Relaxed structures from a DFT study of interstitial In inside the layer in free-standing monolayer InSe

They can include metastable forms and reference structures, such as a clean host or a free molecule. Learned potentials proposed many of the starting structures, and made any amorphous part.

A slab (In73Se72, charge +2, net moment 1 μB), relaxed in r2SCAN+rVV10:
145
Lattice="24.0428 0 0 -12.0214 20.8217 0 0 0 21" pbc="T T F"
Se 4.026 2.311 7.819
Se 8.021 2.313 7.829
Se 12.014 2.313 7.829
Se 16.009 2.312 7.818
Se 2.012 5.801 7.819
Se 6.016 5.786 7.83
Se 10.018 5.785 7.826
Se 14.021 5.786 7.83
Se 18.025 5.802 7.819
Se -2.003 5.945 7.79
Se -4.015 9.29 7.822
Se 0.009 9.29 7.822
Se 4.011 9.26 7.829
Se 8.016 9.252 7.826
Se 12.02 9.252 7.826
Se 16.025 9.26 7.829
Se -6.005 12.727 7.822
Se -2.003 12.732 7.828
Se 1.999 12.727 7.821
Se 6.007 12.717 7.829
Se 10.019 12.718 7.83
Se 14.029 12.718 7.829
Se -7.986 16.169 7.821
Se -4 16.191 7.828
Se -0.006 16.191 7.828
Se 3.98 16.169 7.821
Se 8.004 16.177 7.82
Se 12.033 16.178 7.819
Se -9.882 19.586 7.796
Se 5.876 19.585 7.797
Se -5.975 19.654 7.821
Se -2.003 19.659 7.821
Se 1.969 19.654 7.821
Se 0.023 2.326 7.901
Se 20.011 2.328 7.903
Se 10.018 19.634 7.899
In -2.004 3.687 8.982
In -11.84 20.714 8.989
In 7.834 20.714 8.987
In 4.102 0.016 9.111
In 8.041 0.005 9.109
In 11.996 0.005 9.109
In 15.935 0.017 9.111
In 2.087 3.518 9.116
In 6.038 3.481 9.108
In 10.018 3.481 9.109
In 13.998 3.482 9.108
In 17.947 3.519 9.116
In 8.024 6.945 9.109
In 12.013 6.945 9.109
In 0.061 7.014 9.111
In 4.031 6.958 9.108
In 16.005 6.958 9.108
In 19.975 7.014 9.111
In -2.003 10.433 9.11
In 2.021 10.43 9.109
In 6.021 10.404 9.109
In 10.018 10.399 9.109
In 14.016 10.405 9.109
In 18.015 10.43 9.109
In 8.011 13.849 9.108
In -4.006 13.881 9.11
In 0 13.881 9.109
In 3.999 13.856 9.109
In 12.025 13.85 9.108
In 16.037 13.856 9.109
In -5.992 17.341 9.109
In 1.986 17.341 9.109
In 5.978 17.259 9.111
In 10.018 17.253 9.117
In 14.059 17.26 9.112
In -2.003 17.351 9.109
In 22.041 1.164 10.489
In 4.1 0.017 11.895
In 8.04 0.006 11.897
In 11.997 0.006 11.896
In 15.937 0.018 11.894
In 2.086 3.518 11.893
In 6.038 3.482 11.897
In 10.018 3.482 11.896
In 13.997 3.483 11.898
In 17.947 3.52 11.892
In 8.024 6.946 11.897
In 12.012 6.946 11.897
In 0.06 7.013 11.894
In 4.031 6.959 11.897
In 16.005 6.96 11.898
In 19.977 7.013 11.895
In -2.003 10.433 11.896
In 2.021 10.431 11.897
In 6.021 10.406 11.896
In 10.018 10.4 11.897
In 14.015 10.406 11.896
In 18.015 10.431 11.896
In -4.006 13.882 11.896
In 0 13.882 11.895
In 3.999 13.857 11.896
In 8.011 13.851 11.898
In 12.025 13.852 11.898
In 16.037 13.857 11.896
In -5.992 17.342 11.895
In 1.986 17.342 11.895
In 5.98 17.263 11.894
In 10.018 17.255 11.893
In 14.057 17.263 11.895
In -2.003 17.352 11.896
In -2.004 3.675 12.024
In -11.85 20.721 12.023
In 7.844 20.722 12.024
Se 0.025 2.329 13.111
Se 20.008 2.331 13.109
Se 10.018 19.634 13.114
Se 4.027 2.312 13.187
Se 8.021 2.314 13.177
Se 12.014 2.314 13.176
Se 16.008 2.313 13.188
Se 2.012 5.803 13.186
Se 6.015 5.787 13.176
Se 10.018 5.787 13.18
Se 14.02 5.787 13.176
Se 18.024 5.804 13.187
Se -2.003 5.939 13.21
Se -4.015 9.29 13.183
Se 0.008 9.29 13.183
Se 4.011 9.261 13.177
Se 8.016 9.254 13.179
Se 12.02 9.253 13.179
Se 16.025 9.262 13.177
Se -6.005 12.728 13.184
Se -2.003 12.733 13.177
Se 1.999 12.728 13.184
Se 6.007 12.719 13.177
Se 10.018 12.719 13.176
Se 14.029 12.719 13.177
Se -7.987 16.171 13.183
Se -4.001 16.192 13.176
Se -0.006 16.192 13.176
Se 3.981 16.171 13.183
Se 8.003 16.178 13.187
Se 12.034 16.178 13.188
Se -9.886 19.589 13.206
Se 5.88 19.589 13.205
Se -5.976 19.655 13.183
Se -2.003 19.66 13.184
Se 1.97 19.655 13.183

A slab (In73Se72, charge +2, net moment 1 μB), relaxed in r2SCAN+rVV10:
145
Lattice="24.0428 0 0 -12.0214 20.8217 0 0 0 21" pbc="T T F"
Se -2.024 6.003 7.729
Se -9.839 19.538 7.73
Se 3.996 2.289 7.801
Se 8.003 2.309 7.824
Se 12.001 2.315 7.827
Se 15.983 2.325 7.804
Se 19.955 2.356 7.797
Se 1.977 5.786 7.801
Se 5.989 5.771 7.838
Se 10.002 5.78 7.824
Se 14.007 5.791 7.824
Se 18.019 5.815 7.844
Se 3.998 9.247 7.825
Se 8.003 9.242 7.824
Se 12.01 9.248 7.824
Se -4.024 9.327 7.81
Se 0.009 9.295 7.837
Se 16.02 9.266 7.822
Se -5.996 12.733 7.815
Se -1.99 12.746 7.825
Se 2.014 12.743 7.821
Se 6.002 12.706 7.827
Se 10.015 12.705 7.824
Se 14.031 12.71 7.822
Se -7.96 16.144 7.81
Se 8.002 16.149 7.804
Se -3.981 16.195 7.825
Se 0.017 16.205 7.826
Se 4.013 16.2 7.817
Se 12.041 16.167 7.844
Se 10.015 19.573 7.797
Se -5.97 19.652 7.837
Se -1.982 19.664 7.821
Se 2.011 19.667 7.817
Se 6.013 19.666 7.892
Se -0.087 2.263 8.182
In 20.063 0.016 9.046
In 21.766 3.814 8.996
In 12.183 20.412 8.998
In 4.08 -0.002 9.106
In 8.057 0.003 9.108
In 12.029 0.004 9.105
In 15.984 0.03 9.109
In 2.096 3.524 9.12
In 6.011 3.459 9.104
In 10.002 3.476 9.107
In 13.981 3.487 9.105
In 17.924 3.504 9.105
In 3.998 6.946 9.104
In 8.005 6.935 9.107
In 11.998 6.941 9.106
In 0.035 7.004 9.106
In 15.984 6.968 9.107
In -4.072 7.062 9.103
In 2.028 10.446 9.108
In 6.007 10.394 9.107
In 10.006 10.39 9.106
In 14.007 10.4 9.107
In 18.003 10.443 9.107
In -2.005 10.451 9.108
In 8.007 13.835 9.105
In 12.023 13.829 9.107
In 16.042 13.839 9.107
In -3.997 13.887 9.107
In 0.015 13.897 9.108
In 4.015 13.885 9.106
In -9.945 17.234 9.103
In 9.993 17.24 9.105
In -5.977 17.33 9.108
In 6.015 17.298 9.109
In -1.983 17.356 9.108
In 2.013 17.357 9.107
In 22.541 1.446 10.498
In 4.081 -0.001 11.894
In 8.058 0.003 11.893
In 12.029 0.004 11.894
In 15.984 0.03 11.888
In 20.063 0.016 11.947
In 2.097 3.524 11.88
In 6.011 3.459 11.897
In 10.002 3.476 11.894
In 13.982 3.487 11.894
In 17.924 3.505 11.891
In 3.998 6.946 11.897
In 8.006 6.936 11.894
In 11.998 6.941 11.895
In 0.036 7.005 11.894
In 15.985 6.968 11.893
In -4.071 7.061 11.897
In 2.028 10.447 11.893
In 6.008 10.394 11.894
In 10.007 10.39 11.895
In 14.007 10.4 11.895
In 18.003 10.443 11.893
In -2.005 10.451 11.893
In 8.007 13.835 11.894
In 12.024 13.829 11.893
In 16.042 13.84 11.893
In -3.997 13.887 11.894
In 0.015 13.897 11.893
In 4.015 13.886 11.895
In -9.945 17.236 11.896
In 9.994 17.241 11.892
In -5.977 17.33 11.893
In 6.015 17.298 11.888
In -1.982 17.356 11.893
In 2.013 17.357 11.893
In 21.766 3.813 12.003
In 12.183 20.415 12.006
Se -0.087 2.263 12.818
Se 6.014 19.667 13.104
Se 3.997 2.289 13.2
Se 8.004 2.309 13.176
Se 12.002 2.315 13.173
Se 15.984 2.325 13.193
Se 19.954 2.355 13.2
Se 1.977 5.786 13.2
Se 5.99 5.771 13.163
Se 10.002 5.78 13.177
Se 14.008 5.791 13.176
Se 18.02 5.814 13.155
Se 3.998 9.247 13.176
Se 8.003 9.242 13.177
Se 12.011 9.248 13.177
Se -4.024 9.326 13.19
Se 0.01 9.295 13.164
Se 16.02 9.266 13.178
Se -5.996 12.732 13.186
Se -1.989 12.746 13.176
Se 2.014 12.744 13.18
Se 6.002 12.706 13.173
Se 10.015 12.706 13.176
Se 14.031 12.711 13.178
Se -7.96 16.144 13.19
Se -3.981 16.195 13.176
Se 0.018 16.205 13.174
Se 4.013 16.201 13.182
Se 8.002 16.15 13.193
Se 12.041 16.169 13.155
Se 10.013 19.574 13.199
Se -5.97 19.652 13.164
Se -1.981 19.664 13.18
Se 2.012 19.667 13.182
Se -2.023 6.002 13.27
Se -9.838 19.538 13.271

A slab (In73Se72, charge +2, net moment 1 μB), relaxed in r2SCAN+rVV10:
145
Lattice="24.0428 0 0 -12.0214 20.8217 0 0 0 21" pbc="T T F"
Se 9.785 19.534 7.258
Se 0.022 2.514 7.566
Se -9.83 19.583 7.561
Se 4.022 2.32 7.841
Se 8.026 2.32 7.815
Se 12.028 2.314 7.831
Se 16.024 2.329 7.793
Se 6.023 5.788 7.816
Se 10.027 5.787 7.823
Se 14.031 5.791 7.826
Se 18.037 5.785 7.815
Se -4.001 9.256 7.824
Se 0.004 9.261 7.812
Se 4.01 9.255 7.819
Se 8.019 9.257 7.831
Se 12.032 9.253 7.826
Se 16.038 9.258 7.83
Se -6.006 12.728 7.825
Se -2.003 12.724 7.826
Se 2.005 12.722 7.828
Se 6.008 12.725 7.815
Se 10.031 12.709 7.793
Se 14.03 12.725 7.815
Se -3.998 16.193 7.812
Se -0.001 16.196 7.828
Se 3.985 16.18 7.783
Se -2 19.665 7.82
Se 2.005 19.66 7.816
Se 20.054 2.32 7.913
Se -2.001 5.787 7.854
Se 2.014 5.781 7.858
Se -8.012 16.196 7.859
Se 8.013 16.179 7.942
Se 12.041 16.202 7.914
Se -6.007 19.674 7.859
Se 6.004 19.672 7.941
In 12 20.808 8.011
In 10.025 17.455 8.966
In 8.116 20.773 8.98
In 4.009 0.014 9.097
In 8.043 0.019 9.105
In 12.019 -0.001 9.101
In 15.957 0.057 9.113
In -1.939 3.482 9.101
In 2.019 3.464 9.096
In 6.052 3.492 9.104
In 10.027 3.48 9.103
In 14.02 3.485 9.102
In 17.973 3.503 9.111
In 8.029 6.94 9.103
In 12.025 6.94 9.106
In 16.029 6.947 9.105
In 0.01 6.974 9.108
In 4.039 6.954 9.105
In 20.02 6.957 9.108
In -6.001 10.415 9.106
In -1.997 10.414 9.103
In 2.006 10.408 9.102
In 6.009 10.405 9.102
In 10.029 10.395 9.103
In 14.033 10.404 9.105
In 8.029 13.784 9.114
In 12.021 13.808 9.112
In -4 13.884 9.104
In -0.001 13.879 9.103
In 4.002 13.876 9.1
In 16.035 13.857 9.109
In -5.975 17.343 9.109
In 1.997 17.347 9.1
In 5.925 17.304 9.12
In -9.975 17.406 9.101
In -2.004 17.353 9.103
In 10.851 20.097 10.498
In 4.008 0.014 11.9
In 8.043 0.019 11.888
In 12.018 -0.001 11.891
In 15.957 0.057 11.882
In -1.941 3.482 11.896
In 2.018 3.463 11.898
In 6.052 3.492 11.89
In 10.026 3.48 11.892
In 14.02 3.485 11.895
In 17.972 3.503 11.887
In 8.028 6.94 11.892
In 12.025 6.941 11.892
In 16.029 6.947 11.895
In 0.01 6.974 11.887
In 4.038 6.953 11.888
In 20.019 6.957 11.89
In -6.002 10.415 11.893
In -1.998 10.414 11.892
In 2.006 10.408 11.89
In 6.008 10.405 11.892
In 10.029 10.395 11.895
In 14.032 10.404 11.895
In 8.028 13.784 11.882
In 12.021 13.808 11.888
In -4.001 13.884 11.892
In -0.002 13.879 11.889
In 4.001 13.876 11.891
In 16.035 13.856 11.891
In -5.975 17.342 11.888
In 1.997 17.347 11.891
In 5.924 17.304 11.874
In -9.976 17.405 11.898
In -2.005 17.353 11.89
In 10.025 17.456 12.033
In 8.116 20.773 12.018
In 11.998 20.806 12.989
Se 20.053 2.32 13.084
Se -2 5.786 13.142
Se 2.013 5.781 13.136
Se -8.011 16.196 13.14
Se 8.011 16.179 13.054
Se 12.04 16.202 13.086
Se -6.007 19.674 13.137
Se 6.003 19.671 13.054
Se 4.021 2.321 13.154
Se 8.025 2.32 13.179
Se 12.027 2.313 13.164
Se 16.023 2.328 13.204
Se 6.022 5.788 13.178
Se 10.026 5.787 13.174
Se 14.03 5.79 13.172
Se 18.037 5.785 13.184
Se -4 9.256 13.173
Se 0.004 9.261 13.182
Se 4.009 9.255 13.173
Se 8.017 9.257 13.164
Se 12.031 9.252 13.173
Se 16.038 9.258 13.17
Se -6.005 12.728 13.174
Se -2.002 12.724 13.168
Se 2.005 12.722 13.163
Se 6.006 12.724 13.178
Se 10.029 12.709 13.205
Se 14.029 12.725 13.186
Se -3.998 16.193 13.183
Se -0.001 16.196 13.164
Se 3.983 16.18 13.208
Se -2 19.664 13.173
Se 2.004 19.659 13.177
Se 0.022 2.513 13.429
Se -9.831 19.583 13.437
Se 9.784 19.533 13.742

A slab (In73Se72, net moment 1 μB), relaxed in r2SCAN+rVV10:
145
Lattice="24.0428 0 0 -12.0214 20.8217 0 0 0 21" pbc="T T F"
Se 7.922 16.138 7.717
Se 12.148 16.087 7.696
Se 9.989 19.819 7.698
Se -0.007 2.344 7.826
Se 3.997 2.304 7.808
Se 8.006 2.306 7.809
Se 12.017 2.311 7.811
Se 16.03 2.332 7.821
Se 20.029 2.361 7.792
Se -1.997 5.797 7.826
Se 2.008 5.788 7.804
Se 6.007 5.77 7.809
Se 10.016 5.777 7.811
Se 14.024 5.779 7.801
Se 18.039 5.797 7.814
Se 4.012 9.244 7.812
Se 8.011 9.239 7.81
Se 12.042 9.24 7.821
Se 16.045 9.249 7.815
Se -3.993 9.259 7.814
Se 0.009 9.26 7.807
Se -5.994 12.718 7.828
Se -1.991 12.725 7.806
Se 2.011 12.726 7.815
Se 5.987 12.694 7.76
Se 10.058 12.695 7.848
Se 14.064 12.691 7.789
Se -7.986 16.168 7.825
Se -3.997 16.191 7.804
Se -0.003 16.199 7.811
Se 3.973 16.185 7.764
Se -10.031 19.655 7.799
Se -6.022 19.656 7.809
Se -2.014 19.664 7.809
Se 1.993 19.665 7.811
Se 6.008 19.71 7.844
In 10.05 17.363 8.667
In -0.005 0.013 9.069
In 15.998 0.021 9.096
In 20.01 0.061 9.144
In 2.009 3.482 9.09
In 6.001 3.457 9.086
In 10.009 3.462 9.085
In 14.016 3.474 9.088
In 18.038 3.489 9.093
In 22.021 3.484 9.103
In 4.01 6.934 9.087
In 8.008 6.926 9.086
In 12.024 6.925 9.087
In 16.025 6.935 9.079
In -4.003 6.952 9.095
In 0.014 6.951 9.087
In -5.996 10.404 9.095
In -1.989 10.416 9.088
In 2.013 10.411 9.083
In 6.011 10.413 9.082
In 10.022 10.366 9.094
In 14.046 10.405 9.093
In 8.009 13.841 9.05
In 12.065 13.825 9.145
In -3.988 13.884 9.087
In 0.007 13.885 9.083
In 4.027 13.888 9.068
In 16.032 13.853 9.102
In -10.002 17.336 9.068
In -5.993 17.345 9.09
In 2.007 17.346 9.082
In -2.004 17.352 9.087
In 5.978 17.364 9.051
In -8.027 20.811 9.084
In -4.021 20.815 9.085
In -0.013 20.819 9.086
In 10.305 15.799 11.135
In 8.816 18.376 11.126
In 7.954 13.773 11.833
In 5.893 17.355 11.835
In 15.981 0.03 11.875
In 5.993 3.448 11.871
In -2.004 3.523 11.895
In 2.001 3.475 11.872
In 10.003 3.459 11.87
In 14.008 3.475 11.872
In 18.003 3.547 11.882
In 4.008 6.929 11.871
In 8.003 6.918 11.871
In 12.02 6.918 11.872
In 16.023 6.933 11.86
In -3.999 6.963 11.88
In 0.025 6.965 11.87
In 10.023 10.349 11.873
In 14.08 10.345 11.882
In -5.984 10.402 11.88
In -1.981 10.421 11.873
In 2.018 10.415 11.866
In 6.008 10.397 11.872
In -7.967 13.848 11.895
In -3.97 13.885 11.87
In 0.013 13.888 11.866
In 4.02 13.884 11.864
In -6.004 17.341 11.872
In 13.996 17.295 11.854
In -2.01 17.353 11.872
In 1.992 17.351 11.873
In -8.055 20.795 11.869
In -4.032 20.812 11.871
In -0.023 20.819 11.871
In 11.959 20.816 11.855
In 19.946 0.33 11.979
In 12.271 13.635 11.976
Se 8.079 16.227 12.928
Se -0.007 2.319 13.13
Se 3.988 2.29 13.145
Se 8.001 2.303 13.147
Se 12.01 2.31 13.147
Se 6.003 5.761 13.148
Se 10.012 5.772 13.147
Se 4.009 9.242 13.146
Se 2.018 12.73 13.137
Se 10.04 12.676 13.105
Se 12.079 16.046 13.127
Se -8.008 16.18 13.131
Se -0.007 16.197 13.148
Se -10.077 19.627 13.109
Se -6.038 19.655 13.144
Se -2.024 19.664 13.148
Se 5.98 19.704 13.114
Se 9.921 19.777 13.127
Se 16.019 2.341 13.152
Se -1.98 5.836 13.157
Se 2.007 5.785 13.155
Se 14.026 5.781 13.153
Se 18.024 5.839 13.165
Se 8.004 9.228 13.152
Se 12.043 9.228 13.15
Se 16.075 9.215 13.163
Se -3.977 9.268 13.16
Se 0.021 9.271 13.153
Se -5.951 12.714 13.156
Se -1.975 12.729 13.154
Se 5.979 12.693 13.194
Se -4.001 16.192 13.155
Se 3.969 16.179 13.19
Se 1.977 19.664 13.151
Se 20.002 2.558 13.301
Se 14.223 12.568 13.304

A slab (In73Se72, net moment 1 μB), relaxed in r2SCAN+rVV10:
145
Lattice="24.0428 0 0 -12.0214 20.8217 0 0 0 21" pbc="T T F"
Se 0.002 2.425 7.718
Se -9.867 19.612 7.704
Se 9.87 19.612 7.696
Se 4.051 2.295 7.845
Se 8.036 2.304 7.82
Se 12.024 2.318 7.8
Se 16.012 2.305 7.82
Se 19.997 2.294 7.846
Se -2.013 5.821 7.762
Se 2.018 5.821 7.761
Se 6.021 5.795 7.81
Se 10.023 5.791 7.81
Se 14.025 5.791 7.81
Se 18.027 5.795 7.811
Se 0.003 9.248 7.817
Se -4.013 9.257 7.812
Se 4.018 9.257 7.812
Se 8.024 9.266 7.81
Se 12.024 9.267 7.809
Se 16.024 9.266 7.81
Se -6.003 12.72 7.806
Se -1.997 12.715 7.808
Se 2.003 12.715 7.808
Se 6.009 12.72 7.806
Se 10.021 12.74 7.811
Se 14.028 12.74 7.811
Se -7.978 16.187 7.827
Se -3.994 16.184 7.829
Se 0.003 16.181 7.815
Se 3.999 16.184 7.827
Se 7.984 16.187 7.828
Se 12.024 16.211 7.8
Se -5.962 19.648 7.789
Se 5.968 19.649 7.793
Se -1.99 19.654 7.815
Se 1.996 19.653 7.814
In 12.021 20.794 8.671
In 12.025 0.007 9.079
In 2.036 3.497 9.051
In 6.05 3.489 9.093
In 10.032 3.478 9.086
In 14.016 3.478 9.086
In 17.998 3.488 9.094
In 22.011 3.497 9.051
In -4.001 6.943 9.082
In 0.003 6.92 9.068
In 4.006 6.942 9.082
In 8.023 6.954 9.085
In 12.024 6.954 9.085
In 16.024 6.954 9.086
In -6.012 10.413 9.089
In -2.003 10.404 9.085
In 2.009 10.404 9.085
In 6.018 10.413 9.088
In 10.024 10.427 9.087
In 14.024 10.427 9.087
In -8 13.872 9.092
In -3.999 13.865 9.089
In 0.003 13.868 9.09
In 4.005 13.865 9.089
In 8.006 13.872 9.092
In 12.024 13.899 9.086
In -9.999 17.345 9.071
In -1.99 17.343 9.097
In 1.997 17.343 9.096
In 10.004 17.349 9.07
In -5.984 17.363 9.104
In 5.989 17.362 9.104
In -7.942 20.814 9.144
In -3.991 20.808 9.092
In 3.995 20.809 9.093
In 7.951 20.813 9.145
In 1.495 0.53 11.133
In 22.566 0.525 11.138
In 2.069 3.575 11.835
In 21.977 3.572 11.834
In 12.026 0.01 11.859
In 6.066 3.498 11.872
In 10.037 3.484 11.87
In 14.012 3.484 11.87
In 17.982 3.498 11.873
In 0.003 6.928 11.865
In -4.012 6.952 11.872
In 4.018 6.952 11.873
In 8.028 6.963 11.87
In 12.024 6.96 11.87
In 16.019 6.963 11.87
In -6.015 10.417 11.873
In -2.003 10.397 11.868
In 2.008 10.397 11.867
In 6.022 10.417 11.872
In 10.028 10.438 11.872
In 14.021 10.438 11.872
In -3.992 13.848 11.872
In 3.998 13.848 11.872
In -8.001 13.882 11.874
In 0.003 13.858 11.875
In 8.008 13.882 11.874
In 12.024 13.931 11.872
In -5.958 17.327 11.896
In -1.982 17.334 11.881
In 1.989 17.335 11.881
In 5.964 17.326 11.895
In -9.985 17.404 11.857
In 9.992 17.407 11.856
In -3.921 20.809 11.882
In 3.928 20.811 11.882
In -7.675 20.731 11.977
In 7.686 20.732 11.977
Se 0.002 2.243 12.93
Se 4.061 2.319 13.11
Se 8.048 2.309 13.149
Se 19.986 2.319 13.111
Se 10.026 5.797 13.146
Se 14.022 5.797 13.146
Se 0.003 9.239 13.137
Se -4.013 9.26 13.149
Se 4.019 9.26 13.148
Se 8.03 9.272 13.149
Se 12.024 9.272 13.148
Se 16.019 9.273 13.149
Se 10.028 12.753 13.146
Se 14.02 12.754 13.146
Se -7.998 16.197 13.133
Se 8.006 16.199 13.131
Se 12.024 16.265 13.114
Se -9.86 19.69 13.127
Se 9.87 19.691 13.131
Se 12.024 2.316 13.152
Se 16 2.31 13.151
Se -2.01 5.826 13.192
Se 2.015 5.827 13.194
Se 6.028 5.807 13.151
Se 18.02 5.807 13.15
Se -6.005 12.721 13.157
Se -1.993 12.698 13.156
Se 1.999 12.698 13.155
Se 6.011 12.722 13.156
Se -3.968 16.149 13.158
Se 3.974 16.149 13.159
Se 0.003 16.163 13.161
Se -1.945 19.646 13.163
Se 1.953 19.646 13.165
Se -5.775 19.573 13.304
Se 5.783 19.573 13.3

A slab (In73Se72, net moment 1 μB), relaxed in r2SCAN+rVV10:
145
Lattice="24.0428 0 0 -12.0214 20.8217 0 0 0 21" pbc="T T F"
Se 10.327 19.487 7.255
Se 20.007 2.432 7.645
Se 12.09 16.128 7.719
Se -9.929 19.646 7.711
Se 5.868 19.595 7.66
Se 4.01 2.315 7.788
Se 8.027 2.315 7.809
Se 12.04 2.316 7.84
Se 2.002 5.784 7.79
Se 6.011 5.785 7.801
Se 10.021 5.781 7.817
Se 14.027 5.763 7.837
Se -4.007 9.238 7.82
Se -0.001 9.248 7.809
Se 12.022 9.242 7.809
Se 16.04 9.227 7.815
Se 4.004 9.254 7.809
Se 8.01 9.25 7.798
Se -5.991 12.698 7.802
Se -1.991 12.713 7.816
Se 2.003 12.723 7.811
Se 6.005 12.723 7.792
Se 10.01 12.719 7.772
Se 14.047 12.69 7.769
Se -7.965 16.165 7.76
Se -3.978 16.184 7.806
Se 0.016 16.194 7.829
Se 7.963 16.214 7.811
Se -5.974 19.659 7.784
Se -1.978 19.659 7.817
Se -0.042 2.336 7.864
Se 18.034 5.729 7.926
Se -2.015 5.788 7.854
Se 4.022 16.208 7.908
Se 2.037 19.677 7.914
Se 16.068 2.292 8.005
In 8.175 20.667 8.262
In 10.08 17.388 8.873
In 12.017 20.744 8.929
In 12.04 13.847 9.036
In -9.976 17.34 8.997
In -7.986 20.814 9.048
In 12.016 0.01 9.121
In 2.014 3.477 9.075
In 6.011 3.47 9.071
In 10.022 3.472 9.098
In 21.962 3.453 9.142
In -4.005 6.949 9.138
In 0.009 6.936 9.091
In 4.001 6.936 9.076
In 8.011 6.941 9.08
In 12.021 6.935 9.098
In 16.017 6.932 9.121
In -2.003 10.398 9.092
In 1.997 10.408 9.085
In 6.011 10.413 9.076
In 10.014 10.412 9.066
In 14.035 10.396 9.074
In 18.037 10.394 9.095
In -8.003 13.861 9.052
In -3.999 13.869 9.082
In 0.005 13.875 9.097
In 4.009 13.855 9.1
In 8.014 13.878 9.058
In -5.99 17.343 9.059
In -1.991 17.347 9.099
In 1.989 17.344 9.148
In -3.989 20.819 9.077
In 18.12 3.416 9.236
In 14.009 3.479 9.16
In 6.025 17.412 9.158
In 4.064 20.781 9.222
In 21.21 0.398 10.73
In 10.025 17.407 11.674
In 8.004 13.897 11.84
In 12.014 13.888 11.815
In 16.028 13.869 11.836
In -9.989 17.338 11.784
In -6.01 17.344 11.845
In -11.872 20.765 11.774
In -7.98 20.819 11.833
In 8.002 0 11.859
In 11.944 0.015 11.899
In 2.014 3.489 11.853
In 6.005 3.474 11.857
In 10.006 3.48 11.885
In 13.991 3.49 11.937
In -0.004 6.923 11.871
In 4 6.94 11.862
In 8.005 6.949 11.864
In 12.007 6.949 11.885
In -4.001 6.957 11.92
In 15.976 6.993 11.897
In -2.006 10.402 11.878
In 1.99 10.4 11.871
In 6.01 10.421 11.862
In 10.006 10.427 11.852
In 14.009 10.437 11.858
In 18.03 10.405 11.882
In 3.995 13.847 11.877
In -4.01 13.871 11.866
In -0.008 13.867 11.883
In -2.016 17.344 11.886
In 1.956 17.328 11.928
In 21.892 3.322 11.986
In 5.979 17.447 11.971
In 3.907 20.738 12.026
In 18.09 3.558 12.051
In 19.254 0.371 12.603
Se 10.013 19.706 12.941
Se 11.994 16.238 13.012
Se 8.07 16.253 13.047
Se 0.027 2.25 13.068
Se 4.007 2.303 13.124
Se 7.999 2.312 13.141
Se -1.991 5.755 13.135
Se 6.005 5.785 13.137
Se -0.005 9.239 13.15
Se 4.009 9.256 13.135
Se 8.012 9.264 13.136
Se 12.007 9.277 13.135
Se -6.021 12.727 13.137
Se 6.025 12.733 13.147
Se 10.013 12.751 13.113
Se 14.006 12.754 13.121
Se -8.019 16.182 13.103
Se -4.025 16.184 13.141
Se 3.987 16.155 13.149
Se -9.938 19.613 13.127
Se -6.008 19.653 13.13
Se 11.987 2.319 13.195
Se 16.014 2.31 13.179
Se 2.008 5.782 13.153
Se 9.999 5.796 13.154
Se 13.999 5.809 13.196
Se 17.977 5.911 13.21
Se -4.007 9.276 13.179
Se 15.998 9.305 13.164
Se -2.013 12.715 13.151
Se 1.992 12.705 13.161
Se -0.041 16.163 13.188
Se 1.854 19.637 13.222
Se -2.056 19.654 13.171
Se 19.956 2.719 13.745
Se 5.596 19.466 13.674
